Relaxed surfaces of YSbPd (F-43m)

Miller indices refer to the conventional cell with roughly a = 6.6 Å. A slab's termination, or an adsorbate's site, needn't be the most stable one. Unless it was free, the lattice is the bulk crystal's, which may come from another functional.

A (100) slab (6 Pd, 6 Sb and 6 Y atoms), relaxed in r2SCAN+rVV10:
18
Lattice="6.5485 0 0 0 6.5485 0 0 0 25.1227" pbc="T T F"
Pd 1.637 4.911 8.073
Sb 3.314 0.04 9.24
Sb 6.509 3.234 9.24
Y 6.467 0.08 9.324
Y 3.356 3.194 9.324
Pd 1.637 1.637 10.956
Pd 4.911 4.911 10.962
Y 3.264 0 12.561
Sb 6.541 0 12.561
Y 0.01 3.274 12.561
Sb 3.281 3.274 12.561
Pd 4.911 1.637 14.16
Pd 1.637 4.911 14.167
Y 3.356 3.355 15.798
Y 6.467 6.468 15.798
Sb 6.509 3.314 15.883
Sb 3.314 6.508 15.883
Pd 1.637 1.637 17.05

A (100) slab with H added as an adsorbate (1 H, 6 Pd, 6 Sb and 6 Y atoms), relaxed in r2SCAN+rVV10 with the first 11 atoms held:
19
Lattice="6.5485 0 0 0 6.5485 0 0 0 25.1227" pbc="T T F"
Pd 1.637 4.911 6.823
Sb 3.314 0.04 7.99
Sb 6.509 3.234 7.99
Y 6.467 0.08 8.074
Y 3.356 3.194 8.074
Pd 1.637 1.637 9.706
Pd 4.911 4.911 9.712
Y 3.264 0 11.311
Sb 6.541 0 11.311
Y 0.01 3.274 11.311
Sb 3.281 3.274 11.311
Pd 4.901 1.65 12.925
Pd 1.641 4.898 12.932
Sb 3.23 0.041 14.556
Sb 0.006 3.243 14.559
Y 3.345 3.354 14.591
Y 6.379 6.377 14.668
Pd 1.528 1.526 15.905
H 0.194 0.621 16.683

A (100) slab with H added as an adsorbate (1 H, 6 Pd, 6 Sb and 6 Y atoms, net moment 0.3 μB), relaxed in r2SCAN+rVV10 with the first 11 atoms held:
19
Lattice="6.5485 0 0 0 6.5485 0 0 0 25.1227" pbc="T T F"
Pd 1.637 4.911 6.823
Sb 3.314 0.04 7.99
Sb 6.509 3.234 7.99
Y 6.467 0.08 8.074
Y 3.356 3.194 8.074
Pd 1.637 1.637 9.706
Pd 4.911 4.911 9.712
Y 3.264 0 11.311
Sb 6.541 0 11.311
Y 0.01 3.274 11.311
Sb 3.281 3.274 11.311
Pd 4.898 1.642 12.924
Pd 1.651 4.9 12.931
Sb 3.247 0 14.559
Sb 0.04 3.231 14.56
Y 3.356 3.345 14.593
Y 6.372 6.37 14.661
Pd 1.519 1.517 15.896
H 0.679 0.17 16.674

A (100) slab with H added as an adsorbate (1 H, 6 Pd, 6 Sb and 6 Y atoms, net moment 0.7 μB), relaxed in r2SCAN+rVV10 with the first 11 atoms held:
19
Lattice="6.5485 0 0 0 6.5485 0 0 0 25.1227" pbc="T T F"
Pd 1.637 4.911 6.823
Sb 3.314 0.04 7.99
Sb 6.509 3.234 7.99
Y 6.467 0.08 8.074
Y 3.356 3.194 8.074
Pd 1.637 1.637 9.706
Pd 4.911 4.911 9.712
Y 3.264 0 11.311
Sb 6.541 0 11.311
Y 0.01 3.274 11.311
Sb 3.281 3.274 11.311
Pd 4.911 1.637 12.91
Pd 1.637 4.911 12.917
H 4.91 4.911 13.62
Y 3.513 3.508 14.533
Y 6.309 6.314 14.533
Sb 3.201 0.076 14.605
Sb 0.073 3.199 14.605
Pd 1.637 1.637 15.903
